Relaxed point defects in Hf2O5Tl2 (P-1)

Each is one defect in a periodic cell, named by the atoms that it adds and removes. Nearby atoms may have rearranged, and its site needn't be the most stable one. Unless it was free, the lattice is the bulk crystal's, which may come from another functional.

O in place of one Tl atom (Hf16O41Tl15, charge +1, atomic moments summing to 1.7 μB), loosely relaxed in r2SCAN+rVV10:
72
Lattice="-10.3994 -0.2263 -0.1329 -0.1475 -0.3969 10.7385 -5.0658 10.1749 -0.254" pbc="T T T"
O -14.222 7.642 -0.235
O -9.02 7.678 -0.142
O -3.801 2.667 0.031
O -8.953 2.388 0.236
O -6.165 9.717 0.438
O -11.368 4.536 0.484
O -11.306 9.718 0.48
O -6.044 4.624 0.659
Hf -10.259 0.878 0.871
Hf -10.106 6.15 0.861
Hf -4.814 6.301 0.976
Hf -4.92 1.141 1.067
Hf -12.809 8.372 1.069
Hf -7.599 8.362 1.156
Hf -7.516 3.366 1.261
Hf -2.369 3.357 1.343
O -8.686 4.95 1.614
O -8.717 9.975 1.7
O -3.519 4.971 1.874
O -8.879 -0.14 1.971
O -11.472 7.154 2.065
O -11.383 1.941 2.185
O -6.267 7.18 2.199
O -6.413 2.035 2.328
O -14.081 7.294 2.269
O -8.921 7.382 2.414
O -3.724 2.324 2.533
O -8.829 2.87 3.164
Tl -10.262 8.876 3.444
Tl -12.77 5.886 3.65
Tl -5.083 3.776 3.687
Tl -7.828 5.934 3.761
Tl -5.102 8.709 3.756
Tl -7.741 0.788 4.004
Tl -2.38 1.062 3.964
O -9.362 3.708 4.002
Tl -13.05 8.532 6.343
Tl -7.925 8.595 6.374
Tl -2.792 3.545 6.515
Tl -10.535 5.795 6.578
Tl -8.019 3.499 6.668
Tl -5.313 5.894 6.66
Tl -10.535 0.621 6.824
Tl -5.415 0.745 6.838
O -11.87 7.216 7.802
O -6.704 7.272 7.851
O -6.792 2.135 8.002
O -1.571 2.292 8.015
O -9.308 7.508 8.042
O -4.12 7.57 8.057
O -4.195 2.419 8.207
O -9.386 2.326 8.326
O -12.128 4.588 8.343
O -6.823 9.807 8.352
O -6.943 -0.458 8.644
O -6.862 4.662 8.552
Hf -13.206 6.185 8.991
Hf -8.031 6.253 9.069
Hf -2.872 1.218 9.231
Hf -8.06 1.105 9.294
Hf -10.878 3.328 9.317
Hf -10.712 8.412 9.266
Hf -5.559 8.455 9.26
Hf -5.53 3.393 9.438
O -9.573 4.924 9.589
O -9.623 -0.27 9.725
O -4.284 5.044 9.769
O -4.374 -0.118 9.871
O -11.819 6.911 10.305
O -6.603 6.935 10.37
O -6.573 1.888 10.498
O -1.424 1.934 10.512

O in place of one Tl atom (Hf16O41Tl15, charge +3), loosely relaxed in r2SCAN+rVV10:
72
Lattice="-10.3994 -0.2263 -0.1329 -0.1475 -0.3969 10.7385 -5.0658 10.1749 -0.254" pbc="T T T"
O -14.192 7.602 -0.21
O -8.978 7.683 -0.095
O -1.293 2.293 -0.048
O -9.009 2.525 -0.044
O -3.849 2.741 0.035
O -11.267 9.713 0.449
O -11.364 4.562 0.506
O -6.092 4.661 0.571
O -6.071 9.787 0.644
Hf -10.09 0.903 0.9
Hf -10.084 6.178 0.897
Hf -4.866 6.346 1.019
Hf -4.905 1.146 1.087
Hf -12.769 8.351 1.07
Hf -7.573 3.367 1.153
Hf -7.599 8.394 1.246
Hf -2.473 3.486 1.347
O -8.696 4.93 1.622
O -8.761 9.968 1.784
O -8.753 -0.17 1.949
O -3.613 5.001 1.923
O -11.461 7.132 2.066
O -6.397 2.12 2.257
O -6.275 7.162 2.259
O -14.062 7.314 2.303
O -11.342 2.168 2.418
O -3.631 2.294 2.51
O -9.106 2.388 2.546
O -8.909 7.358 2.455
O -10.298 2.993 3.044
Tl -10.3 8.813 3.525
Tl -5.065 8.872 3.638
Tl -7.798 5.833 3.741
Tl -12.763 5.936 3.718
Tl -5.066 3.681 3.781
Tl -7.798 1.01 4.021
Tl -2.567 0.98 4.098
Tl -13.029 8.539 6.255
Tl -7.872 8.615 6.429
Tl -2.756 3.568 6.609
Tl -5.262 6.006 6.611
Tl -10.653 0.621 6.737
Tl -5.367 0.84 6.661
Tl -8.219 3.727 6.974
Tl -10.393 5.641 7.091
O -11.831 7.102 7.641
O -6.862 2.248 7.792
O -6.637 7.312 7.931
O -14.448 7.425 7.971
O -9.279 7.463 8.086
O -9.411 2.253 8.175
O -4.213 2.334 8.223
O -1.559 2.31 8.176
O -11.937 9.707 8.303
O -12.004 4.588 8.425
O -6.812 4.715 8.498
O -1.711 -0.352 8.734
Hf -13.205 6.178 9.002
Hf -8.021 1.089 9.167
Hf -7.94 6.3 9.153
Hf -2.843 1.219 9.324
Hf -10.669 8.478 9.303
Hf -5.497 8.481 9.333
Hf -10.802 3.211 9.443
Hf -5.487 3.415 9.418
O -9.488 4.888 9.537
O -4.232 5.03 9.725
O -9.526 -0.261 9.834
O -4.326 -0.128 9.955
O -11.777 6.938 10.248
O -6.592 1.872 10.376
O -6.549 7.011 10.449

O in place of one Tl atom (Hf16O41Tl15, charge -1), loosely relaxed in r2SCAN+rVV10:
72
Lattice="-10.3994 -0.2263 -0.1329 -0.1475 -0.3969 10.7385 -5.0658 10.1749 -0.254" pbc="T T T"
O -8.901 7.687 -0.164
O -9.042 2.538 -0.126
O -3.801 2.731 0.092
O -14.008 7.38 0.115
O -6.211 4.564 0.442
O -6.059 9.744 0.405
O -11.286 4.535 0.527
O -11.236 9.666 0.606
Hf -4.986 6.114 0.754
Hf -9.933 6.089 0.876
Hf -10.11 0.996 0.982
Hf -4.852 1.183 1.123
Hf -7.509 8.424 1.14
Hf -7.683 3.186 1.243
Hf -12.621 8.309 1.259
Hf -2.275 3.399 1.547
O -14.001 9.742 1.666
O -8.646 9.982 1.707
O -8.612 4.873 1.766
O -3.677 5.09 1.839
O -11.306 6.932 2.115
O -6.03 7.234 2.123
O -1.178 1.848 2.306
O -8.994 2.141 2.328
O -6.313 2.106 2.325
O -8.748 7.378 2.368
O -3.763 2.309 2.56
O -13.425 7.722 3.214
O -12.193 3.829 3.415
Tl -12.766 5.768 3.428
Tl -10.116 8.866 3.482
Tl -5.108 8.925 3.638
Tl -5.081 3.694 3.773
Tl -7.641 5.953 3.766
Tl -7.892 0.97 3.918
Tl -2.379 1.369 4.198
Tl -7.919 8.667 6.353
Tl -7.992 3.523 6.484
Tl -13.154 8.576 6.494
Tl -10.597 5.863 6.615
Tl -10.628 0.716 6.708
Tl -2.767 3.719 6.678
Tl -5.252 5.99 6.714
Tl -5.38 0.749 6.772
O -6.702 7.378 7.805
O -6.76 2.177 7.939
O -11.908 7.224 7.891
O -9.322 7.464 8.022
O -9.367 2.32 8.097
O -1.555 2.343 8.11
O -4.174 2.347 8.215
O -4.109 7.546 8.318
O -6.794 4.712 8.393
O -11.981 4.628 8.485
O -1.763 -0.291 8.598
O -6.831 -0.44 8.65
Hf -7.966 6.261 9.02
Hf -8.047 1.112 9.15
Hf -13.134 6.151 9.156
Hf -2.851 1.28 9.338
Hf -10.654 8.412 9.322
Hf -5.58 8.605 9.281
Hf -10.754 3.25 9.372
Hf -5.591 3.31 9.366
O -9.422 4.889 9.643
O -4.307 4.982 9.637
O -9.539 -0.266 9.701
O -4.313 -0.127 9.936
O -6.533 6.962 10.301
O -11.662 6.916 10.376
O -6.619 1.762 10.467
O -1.391 1.974 10.606

O in place of one Tl atom (Hf16O41Tl15, charge -3), loosely relaxed in r2SCAN+rVV10:
72
Lattice="-10.3994 -0.2263 -0.1329 -0.1475 -0.3969 10.7385 -5.0658 10.1749 -0.254" pbc="T T T"
O -8.967 2.516 -0.153
O -11.598 4.83 -0.188
O -11.614 7.358 -0.18
O -14.175 7.577 -0.105
O -9.048 7.553 -0.117
O -3.706 2.702 0.139
O -11.247 9.775 0.525
O -6.013 9.75 0.57
O -5.984 4.588 0.758
Hf -10.111 1.067 0.983
O -8.76 4.977 0.965
Hf -7.621 3.332 1.14
Hf -4.846 6.318 1.079
Hf -4.802 1.194 1.188
Hf -10.378 6.174 1.152
Hf -12.83 8.464 1.186
Hf -7.656 8.228 1.272
Hf -2.166 3.588 1.458
O -3.547 5.027 1.938
O -8.678 9.925 1.855
O -8.86 -0.141 2.058
O -11.481 1.85 2.191
O -6.264 2.082 2.328
O -6.265 7.201 2.283
O -8.917 2.491 2.415
O -11.263 4.733 2.352
O -8.968 7.169 2.429
O -14.097 7.313 2.361
O -11.533 7.492 2.365
O -3.618 2.444 2.601
Tl -5.159 3.871 3.603
Tl -9.166 4.682 3.678
Tl -5.141 8.795 3.704
Tl -12.846 5.93 3.827
Tl -10.072 8.716 3.766
Tl -7.827 1.138 3.926
Tl -2.41 1.054 3.978
Tl -2.863 3.447 6.447
Tl -7.755 8.672 6.517
Tl -10.443 5.993 6.625
Tl -13.021 8.401 6.564
Tl -10.568 0.469 6.74
Tl -7.923 3.646 6.756
Tl -5.332 0.778 6.858
Tl -5.158 5.805 6.939
O -9.34 2.064 8.023
O -6.68 2.216 8.043
O -1.54 2.215 7.996
O -12.149 4.54 7.982
O -6.618 7.245 7.957
O -11.74 7.175 8.113
O -9.188 7.667 8.124
O -4.095 2.365 8.325
O -3.983 7.413 8.273
O -6.689 9.803 8.542
O -6.748 -0.439 8.632
O -6.711 4.695 8.735
O -9.462 4.818 8.679
Hf -10.806 3.288 9.034
Hf -8.003 6.246 9.108
Hf -7.972 1.083 9.189
Hf -12.98 5.944 9.228
Hf -2.766 1.23 9.391
Hf -10.624 8.434 9.439
Hf -5.433 8.446 9.472
Hf -5.436 3.359 9.564
O -9.419 -0.354 9.837
O -4.198 4.986 9.851
O -4.236 -0.118 10.033
O -11.692 1.844 10.422
O -6.547 1.827 10.521
O -6.593 6.938 10.481

O in place of one Tl atom (Hf16O41Tl15, charge +2, atomic moments summing to 0.8 μB), loosely relaxed in r2SCAN+rVV10:
72
Lattice="-10.3994 -0.2263 -0.1329 -0.1475 -0.3969 10.7385 -5.0658 10.1749 -0.254" pbc="T T T"
O -14.243 7.628 -0.242
O -9.035 7.667 -0.148
O -3.818 2.671 0.02
O -8.939 2.373 0.252
O -11.316 9.704 0.428
O -6.178 9.721 0.411
O -11.401 4.546 0.467
O -6.082 4.623 0.645
Hf -10.276 0.886 0.873
Hf -10.11 6.146 0.865
Hf -4.923 1.126 1.046
Hf -4.828 6.301 0.981
Hf -12.817 8.365 1.045
Hf -7.612 8.369 1.138
Hf -7.532 3.368 1.301
Hf -2.388 3.352 1.35
O -8.744 4.915 1.665
O -8.719 9.975 1.695
O -8.903 -0.158 1.947
O -3.548 4.962 1.882
O -11.469 7.16 2.033
O -11.379 1.955 2.191
O -6.269 7.199 2.188
O -6.399 1.957 2.254
O -14.068 7.281 2.267
O -8.918 7.372 2.402
O -3.737 2.323 2.534
O -8.254 3.081 3.522
Tl -10.266 8.864 3.465
Tl -5.13 3.745 3.646
Tl -12.745 5.885 3.647
Tl -5.068 8.759 3.72
Tl -7.761 6.055 3.785
Tl -7.759 0.764 3.966
Tl -2.4 1.056 3.959
O -8.834 3.837 4.482
Tl -13.059 8.514 6.277
Tl -7.918 8.595 6.364
Tl -2.852 3.523 6.491
Tl -5.306 5.939 6.601
Tl -5.437 0.73 6.749
Tl -10.591 0.61 6.787
Tl -8.181 3.553 6.849
Tl -10.469 5.675 6.821
O -11.859 7.14 7.696
O -6.9 2.145 7.861
O -6.705 7.27 7.852
O -1.617 2.301 8.007
O -9.321 7.481 8.03
O -4.114 7.598 8.047
O -4.264 2.375 8.199
O -9.428 2.325 8.323
O -12.151 4.585 8.334
O -12.019 9.704 8.35
O -6.832 9.809 8.337
O -6.895 4.648 8.471
Hf -13.248 6.186 8.97
Hf -8.027 6.266 9.074
Hf -2.891 1.211 9.226
Hf -8.085 1.071 9.286
Hf -10.931 3.327 9.334
Hf -10.72 8.428 9.252
Hf -5.573 8.46 9.258
Hf -5.534 3.397 9.427
O -9.581 4.911 9.556
O -9.63 -0.266 9.713
O -4.305 5.038 9.75
O -4.374 -0.142 9.854
O -11.841 6.919 10.25
O -6.585 1.889 10.427
O -6.606 6.924 10.366
O -1.444 1.934 10.51

O in place of one Tl atom (Hf16O41Tl15, charge -2, atomic moments summing to 0.8 μB), loosely relaxed in r2SCAN+rVV10:
72
Lattice="-10.3994 -0.2263 -0.1329 -0.1475 -0.3969 10.7385 -5.0658 10.1749 -0.254" pbc="T T T"
O -11.678 4.831 -0.229
O -11.654 7.354 -0.245
O -14.211 7.599 -0.139
O -9.09 7.573 -0.131
O -3.651 2.72 0.083
O -8.811 4.924 0.403
O -11.339 9.82 0.425
O -8.731 2.096 0.456
O -6.205 9.639 0.49
O -5.938 4.633 0.777
Hf -10.251 0.808 0.881
Hf -10.385 6.147 1.016
Hf -4.795 6.319 1.088
Hf -4.784 1.195 1.159
Hf -7.554 3.536 1.211
Hf -7.643 8.167 1.245
Hf -12.844 8.49 1.158
Hf -2.101 3.546 1.434
O -8.746 9.807 1.836
O -3.456 5.008 1.903
O -8.973 -0.174 2.112
O -11.246 1.903 2.218
O -11.114 4.722 2.295
O -6.224 7.23 2.295
O -14.054 7.296 2.343
O -11.486 7.522 2.267
O -6.204 1.945 2.375
O -8.933 6.921 2.378
O -3.486 2.351 2.5
O -8.032 3.647 3.108
Tl -5.125 3.754 3.657
Tl -10.054 8.709 3.704
Tl -12.817 5.893 3.769
Tl -2.287 1.005 3.924
Tl -7.866 1.287 3.934
Tl -9.365 5.147 3.939
Tl -5.075 8.659 3.868
Tl -2.87 3.421 6.364
Tl -13.046 8.443 6.477
Tl -7.81 8.695 6.526
Tl -10.53 6.092 6.619
Tl -5.444 0.791 6.849
Tl -8.027 3.482 6.816
Tl -5.259 5.761 6.868
Tl -10.419 0.493 6.965
O -1.538 2.255 7.949
O -12.259 4.596 7.907
O -6.701 7.2 7.964
O -11.799 7.211 8.058
O -9.24 7.623 8.099
O -6.741 2.138 8.151
O -4.053 7.397 8.188
O -4.116 2.359 8.26
O -9.58 4.879 8.424
O -9.349 2.121 8.499
O -6.702 9.795 8.492
O -6.805 -0.453 8.632
O -6.77 4.641 8.691
Hf -10.918 3.388 8.989
Hf -8.072 6.156 9.118
Hf -13.079 5.992 9.169
Hf -2.782 1.237 9.342
Hf -5.516 8.326 9.386
Hf -10.653 8.446 9.406
Hf -7.933 1.012 9.455
Hf -5.429 3.349 9.531
O -9.511 -0.433 9.811
O -4.244 5.013 9.825
O -4.249 -0.11 9.975
O -11.65 1.817 10.391
O -6.616 6.837 10.471
O -6.435 1.902 10.6

Hf in place of one O atom (Hf17O39Tl16, charge +2), relaxed in r2SCAN+rVV10:
72
Lattice="-10.3994 -0.2263 -0.1329 -0.1475 -0.3969 10.7385 -5.0658 10.1749 -0.254" pbc="T T T"
O -14.259 7.685 -0.307
O -9.057 7.716 -0.194
O -3.878 2.605 0.041
O -11.405 9.775 0.232
O -6.289 9.768 0.302
O -6.072 4.722 0.556
Hf -10.231 0.722 0.759
O -9.017 2.44 0.844
Hf -4.862 6.394 0.937
Hf -4.897 1.004 1.005
Hf -10.144 6.353 0.981
Hf -12.841 8.422 1.033
Hf -7.633 8.382 1.124
Hf -7.24 3.381 1.321
Hf -2.62 3.417 1.383
O -11.371 4.645 1.496
O -8.752 9.956 1.74
O -8.698 4.805 1.843
O -3.714 4.971 1.828
O -8.972 -0.206 1.949
O -11.355 1.921 2.126
O -11.468 7.442 2.133
O -14.069 7.27 2.179
O -6.258 7.325 2.171
O -6.256 1.952 2.271
Hf -10.065 3.435 2.327
O -8.913 7.292 2.304
O -3.659 2.34 2.624
Tl -12.861 5.877 3.648
Tl -4.999 8.783 3.747
Tl -10.255 8.777 3.754
Tl -5.207 3.627 3.942
Tl -7.661 6.088 3.916
Tl -7.921 1.2 3.961
Tl -2.486 0.971 4.064
Tl -10.313 3.404 5.25
Tl -12.941 8.492 6.182
Tl -10.386 6.128 6.359
Tl -7.764 8.659 6.369
Tl -7.586 3.529 6.536
Tl -2.832 3.62 6.534
Tl -5.251 6.031 6.453
Tl -5.235 0.763 6.692
Tl -10.378 0.519 6.841
O -11.823 7.15 7.811
O -1.507 2.188 7.909
O -6.692 7.178 7.882
O -6.632 2.073 8.006
O -9.259 7.43 8.002
O -4.09 7.591 7.975
O -11.91 9.649 8.166
O -4.081 2.462 8.252
O -12.212 4.538 8.387
O -6.741 9.816 8.357
O -9.244 2.19 8.47
O -6.941 4.592 8.579
Hf -10.805 3.277 9.037
Hf -13.216 6.18 8.952
Hf -8.062 6.169 9.089
Hf -7.846 0.968 9.219
Hf -2.811 1.243 9.233
Hf -10.691 8.354 9.186
Hf -5.576 8.359 9.184
Hf -5.512 3.401 9.392
O -4.299 5.067 9.727
O -9.515 -0.256 9.771
O -4.33 -0.15 9.822
O -9.683 4.85 9.844
O -11.826 2.046 10.349
O -11.829 6.835 10.349
O -6.644 6.923 10.359
O -6.629 1.926 10.494

Hf in place of one O atom (Hf17O39Tl16, charge +4), loosely relaxed in r2SCAN+rVV10:
72
Lattice="-10.3994 -0.2263 -0.1329 -0.1475 -0.3969 10.7385 -5.0658 10.1749 -0.254" pbc="T T T"
O -14.292 7.597 -0.275
O -9.096 7.725 -0.204
O -9.107 2.433 0.117
O -11.562 9.726 0.139
O -3.815 2.54 0.177
O -6.218 4.743 0.511
O -6.274 9.78 0.454
Hf -5.086 0.938 0.554
O -11.466 4.59 0.564
Hf -10.283 0.865 0.824
Hf -10.234 6.312 0.902
Hf -4.898 6.289 0.934
Hf -7.883 3.761 1.015
Hf -12.943 8.38 1.016
Hf -7.656 8.391 1.105
Hf -2.379 3.407 1.398
O -3.712 4.883 1.848
O -8.925 -0.149 1.927
O -3.803 0.02 1.953
O -9.078 5.04 1.961
O -6.38 7.187 2.127
O -11.601 7.278 2.094
O -11.248 2.06 2.192
O -14.192 7.253 2.227
O -9.022 7.604 2.373
O -7.54 2.911 2.714
O -3.454 2.485 3.101
Tl -13 5.762 3.64
Hf -3.933 0.798 3.696
Tl -5.468 3.944 3.736
Tl -5.126 8.739 3.673
Tl -9.835 3.638 3.839
Tl -7.699 0.897 3.893
Tl -7.809 6.252 3.872
Tl -10.611 8.261 3.98
Tl -1.2 1.404 4.503
Tl -13.198 8.464 6.22
Tl -7.944 8.717 6.432
Tl -10.602 5.753 6.485
Tl -7.951 3.468 6.616
Tl -2.697 3.6 6.617
Tl -5.364 5.944 6.58
Tl -5.422 0.942 6.736
Tl -10.376 0.504 7.059
O -11.987 7.144 7.722
O -6.773 7.304 7.813
O -9.389 7.305 7.956
O -6.72 2.138 8.089
O -1.476 2.256 8.08
O -4.178 7.485 8.056
O -9.295 2.335 8.317
O -4.151 2.45 8.266
O -6.937 -0.459 8.392
O -6.867 9.799 8.41
O -11.962 4.584 8.46
O -6.833 4.692 8.463
Hf -13.25 6.088 8.981
Hf -10.85 8.262 9.034
Hf -8.042 6.217 9.055
Hf -2.813 1.263 9.238
Hf -5.586 8.412 9.224
Hf -8.035 1.041 9.274
Hf -10.775 3.268 9.426
Hf -5.583 3.417 9.422
O -9.626 -0.307 9.723
O -4.443 -0.183 9.667
O -4.285 4.981 9.773
O -9.33 4.755 9.959
O -11.867 6.866 10.27
O -6.664 6.974 10.342
O -6.652 1.891 10.604
O -1.46 1.983 10.575

Hf in place of one O atom (Hf17O39Tl16, charge +6), relaxed in r2SCAN+rVV10:
72
Lattice="-10.3994 -0.2263 -0.1329 -0.1475 -0.3969 10.7385 -5.0658 10.1749 -0.254" pbc="T T T"
O -14.168 7.623 -0.279
O -11.688 9.878 -0.176
O -6.496 2.365 -0.013
O -3.855 2.568 0.149
O -8.902 7.657 0.073
O -9.117 2.529 0.154
O -11.497 4.619 0.395
O -6.123 9.772 0.377
O -6.192 4.824 0.535
Hf -5.128 0.959 0.663
Hf -10.287 6.261 0.71
Hf -10.244 0.925 0.805
Hf -4.804 6.319 0.946
Hf -7.885 3.902 1.026
Hf -12.834 8.465 0.996
Hf -2.342 3.482 1.217
Hf -7.451 8.482 1.159
O -3.34 0.348 1.776
O -8.892 -0.096 1.909
O -3.713 4.753 2.007
O -9.073 5.292 1.986
O -11.334 7.457 1.989
O -11.438 2.139 2.196
O -6.283 7.187 2.17
O -14.03 7.26 2.197
O -5.746 0.544 2.663
O -7.581 3.142 2.794
O -8.577 8.407 2.978
Hf -4.097 0.025 3.51
Tl -5.026 8.849 3.642
Tl -5.393 3.478 3.734
Tl -13.073 5.711 3.679
Tl -9.85 3.733 3.828
Tl -7.894 0.968 3.936
Tl -7.649 6.248 3.922
Tl -10.865 7.81 4.301
Tl -1.686 1.579 4.447
Tl -13.351 8.488 6.254
Tl -7.992 8.708 6.532
Tl -5.469 1.036 6.643
Tl -5.41 5.919 6.593
Tl -7.892 3.471 6.695
Tl -2.735 3.701 6.68
Tl -10.475 5.69 6.661
Tl -10.462 0.685 6.869
O -11.986 7.181 7.603
O -6.763 7.335 7.856
O -1.496 2.318 8.053
O -9.369 7.284 8.145
O -4.164 7.439 8.056
O -6.981 -0.407 8.164
O -6.653 2.163 8.214
O -4.114 2.461 8.235
O -9.259 2.182 8.29
O -11.856 4.628 8.426
O -6.717 4.734 8.51
O -1.674 -0.307 8.584
Hf -10.896 8.407 8.908
Hf -13.193 6.104 8.963
Hf -2.842 1.221 9.215
Hf -7.93 6.227 9.164
Hf -5.508 8.46 9.224
Hf -7.922 0.993 9.344
Hf -10.713 3.187 9.33
Hf -5.518 3.406 9.494
O -4.436 -0.183 9.679
O -9.569 -0.266 9.755
O -9.266 4.722 9.947
O -4.135 4.95 9.884
O -11.777 6.962 10.173
O -6.49 7 10.38
O -1.436 1.958 10.507

Hf in place of one O atom (Hf17O39Tl16, charge -2), loosely relaxed in r2SCAN+rVV10:
72
Lattice="-10.3994 -0.2263 -0.1329 -0.1475 -0.3969 10.7385 -5.0658 10.1749 -0.254" pbc="T T T"
O -14.212 7.712 -0.225
O -9.025 7.681 -0.127
O -3.79 2.707 0.022
O -8.891 2.383 0.115
O -6.254 9.77 0.229
Hf -10.284 0.863 0.421
O -11.341 4.508 0.519
O -11.339 9.754 0.585
O -6.061 4.689 0.684
Hf -10.057 6.128 0.937
Hf -4.808 6.368 0.983
Hf -4.867 1.132 1.093
Hf -7.438 3.374 1.214
Hf -12.777 8.348 1.15
Hf -7.593 8.384 1.161
Hf -2.423 3.419 1.348
O -8.841 4.685 1.706
O -8.746 9.938 1.743
O -3.518 4.997 1.789
O -9.159 -0.088 1.904
O -11.442 7.154 2.114
O -6.216 7.288 2.144
O -11.098 1.868 2.174
O -6.35 2.112 2.309
O -8.845 7.239 2.343
O -14.062 7.312 2.299
O -3.585 2.283 2.511
Hf -10.086 0.755 3.41
Tl -10.21 8.761 3.575
Tl -12.76 5.85 3.745
Tl -5.052 3.627 3.924
Tl -9.894 3.82 4.013
Tl -7.614 6.009 3.964
Tl -2.752 0.934 4.341
Tl -5.219 8.265 4.255
Tl -7.388 1.243 4.474
Tl -7.99 8.626 6.339
Tl -13.048 8.684 6.347
Tl -10.496 1.034 6.441
Tl -2.746 3.678 6.502
Tl -5.283 5.899 6.47
Tl -10.611 5.991 6.515
Tl -7.886 3.699 6.641
Tl -5.308 0.699 6.701
O -6.74 7.22 7.809
O -11.9 7.307 7.917
O -6.701 2.206 7.964
O -1.526 2.295 8.002
O -4.146 7.514 8.02
O -9.344 7.511 8.075
O -9.371 2.409 8.243
O -4.134 2.489 8.208
O -6.845 9.806 8.279
O -12.085 4.64 8.427
O -6.917 4.641 8.738
O -6.878 -0.403 8.761
Hf -13.224 6.227 9.017
Hf -8.048 6.253 9.08
Hf -5.625 8.405 9.115
Hf -7.966 1.202 9.162
Hf -2.894 1.215 9.161
Hf -10.843 3.374 9.316
Hf -10.721 8.416 9.321
Hf -5.487 3.427 9.424
O -9.596 -0.271 9.506
O -9.556 4.932 9.698
O -4.278 5.09 9.794
O -4.344 -0.11 9.966
O -6.606 6.955 10.342
O -11.832 6.917 10.389
O -6.52 1.909 10.467
O -1.453 1.97 10.488

Hf in place of one O atom (Hf17O39Tl16, charge +5, atomic moments summing to 0.5 μB), relaxed in r2SCAN+rVV10:
72
Lattice="-10.3994 -0.2263 -0.1329 -0.1475 -0.3969 10.7385 -5.0658 10.1749 -0.254" pbc="T T T"
O -14.166 7.618 -0.279
O -11.704 9.874 -0.181
O -6.527 2.376 -0.042
O -3.869 2.571 0.143
O -8.894 7.657 0.063
O -9.14 2.543 0.169
O -11.493 4.614 0.423
O -6.181 4.811 0.527
O -6.076 9.733 0.455
Hf -5.155 0.971 0.637
Hf -10.281 6.263 0.695
Hf -10.252 0.931 0.838
Hf -4.796 6.303 0.949
Hf -7.882 3.904 1.033
Hf -12.837 8.464 1
Hf -2.344 3.47 1.224
Hf -7.438 8.45 1.175
O -3.408 0.241 1.65
O -8.87 -0.084 1.919
O -3.71 4.753 2.002
O -9.025 5.345 1.953
O -11.302 7.493 1.984
O -11.464 2.127 2.192
O -6.26 7.133 2.177
O -14.013 7.255 2.194
O -5.733 0.694 2.647
O -7.586 3.147 2.789
O -8.448 8.443 3.033
Hf -4.079 0.058 3.445
Tl -5.042 8.856 3.649
Tl -13.037 5.722 3.667
Tl -5.37 3.515 3.759
Tl -9.883 3.755 3.846
Tl -7.879 0.999 3.935
Tl -7.636 6.226 3.935
Tl -10.785 7.824 4.297
Tl -1.718 1.63 4.532
Tl -13.333 8.433 6.186
Tl -5.465 1.005 6.637
Tl -5.396 5.918 6.598
Tl -7.99 8.723 6.555
Tl -7.894 3.462 6.68
Tl -2.719 3.709 6.689
Tl -10.464 5.677 6.679
Tl -10.418 0.57 6.918
O -11.98 7.157 7.602
O -6.75 7.32 7.856
O -1.486 2.273 8.048
O -9.375 7.297 8.147
O -4.156 7.464 8.057
O -7.049 -0.43 8.156
O -6.651 2.145 8.192
O -4.118 2.485 8.224
O -9.249 2.228 8.301
O -11.867 4.612 8.445
O -6.741 4.722 8.503
O -1.745 -0.352 8.691
Hf -10.92 8.418 8.893
Hf -13.2 6.106 8.959
Hf -2.864 1.229 9.213
Hf -7.937 6.234 9.157
Hf -5.506 8.458 9.245
Hf -7.949 1.001 9.325
Hf -10.72 3.173 9.333
Hf -5.53 3.405 9.475
O -4.503 -0.146 9.604
O -9.592 -0.25 9.776
O -9.288 4.737 9.924
O -4.145 4.953 9.865
O -11.783 6.963 10.17
O -6.487 6.984 10.379
O -1.451 1.948 10.512

Hf in place of one O atom (Hf17O39Tl16, charge -1, atomic moments summing to 0.5 μB), loosely relaxed in r2SCAN+rVV10:
72
Lattice="-10.3994 -0.2263 -0.1329 -0.1475 -0.3969 10.7385 -5.0658 10.1749 -0.254" pbc="T T T"
O -14.207 7.704 -0.256
O -9.021 7.683 -0.119
O -3.783 2.708 0.038
O -8.883 2.378 0.122
O -6.244 9.769 0.245
Hf -10.26 0.851 0.458
O -11.336 4.509 0.527
O -11.338 9.753 0.557
O -6.055 4.687 0.664
Hf -10.058 6.131 0.94
Hf -4.813 6.37 0.957
Hf -4.87 1.13 1.096
Hf -12.776 8.339 1.113
Hf -7.432 3.376 1.199
Hf -7.596 8.382 1.168
Hf -2.426 3.435 1.365
O -8.836 4.683 1.741
O -3.53 5.003 1.771
O -8.748 9.938 1.771
O -9.085 -0.106 1.934
O -11.458 7.157 2.1
O -6.243 7.241 2.148
O -11.044 1.794 2.248
O -6.336 2.128 2.292
O -14.082 7.328 2.269
O -8.862 7.242 2.354
O -3.566 2.284 2.534
Hf -10.022 0.667 3.459
Tl -10.241 8.72 3.589
Tl -12.798 5.887 3.78
Tl -4.987 3.737 3.891
Tl -10.124 3.807 3.91
Tl -7.668 5.897 3.892
Tl -5.258 8.162 4.218
Tl -2.75 0.872 4.276
Tl -7.439 1.61 4.501
Tl -7.975 8.585 6.348
Tl -13.055 8.654 6.298
Tl -10.512 1.002 6.516
Tl -2.744 3.678 6.548
Tl -5.282 5.872 6.495
Tl -10.575 5.998 6.506
Tl -5.353 0.765 6.691
Tl -7.951 3.804 6.698
O -6.732 7.216 7.814
O -6.729 2.234 7.942
O -11.897 7.315 7.869
O -1.53 2.305 8.048
O -4.139 7.535 7.997
O -9.339 7.52 8.083
O -9.377 2.39 8.249
O -4.139 2.418 8.21
O -6.843 9.808 8.269
O -12.047 4.653 8.41
O -6.854 -0.388 8.693
O -6.896 4.654 8.759
Hf -13.215 6.227 8.985
Hf -8.043 6.255 9.092
Hf -5.612 8.405 9.116
Hf -7.958 1.197 9.158
Hf -2.872 1.206 9.208
Hf -10.835 3.371 9.336
Hf -10.719 8.428 9.305
Hf -5.478 3.419 9.415
O -9.582 -0.277 9.526
O -9.533 4.921 9.723
O -4.258 5.079 9.765
O -4.335 -0.117 9.972
O -6.597 6.962 10.348
O -11.823 6.916 10.355
O -6.509 1.901 10.453
O -1.431 1.961 10.536
